Relaxed structures from a DFT study of gaseous SrS; name: strontium monosulfide

They can include metastable forms and fragments. An ion may have rearranged or come apart. Learned potentials proposed many of the starting structures.

The neutral form of SrS (1 S and 1 Sr atoms, singlet), relaxed in ωB97X-D3(BJ):
2
pbc="F F F"
Sr 0.947 -0.316 -0.669
S -0.947 0.316 0.669

The cation of SrS (1 S and 1 Sr atoms, charge +1, doublet), relaxed in ωB97X-D3(BJ):
2
pbc="F F F"
Sr 1 -0.314 -0.74
S -1 0.314 0.74

The anion of SrS (1 S and 1 Sr atoms, charge -1, doublet), relaxed in ωB97X-D3(BJ):
2
pbc="F F F"
Sr 0.974 -0.306 -0.72
S -0.974 0.306 0.72
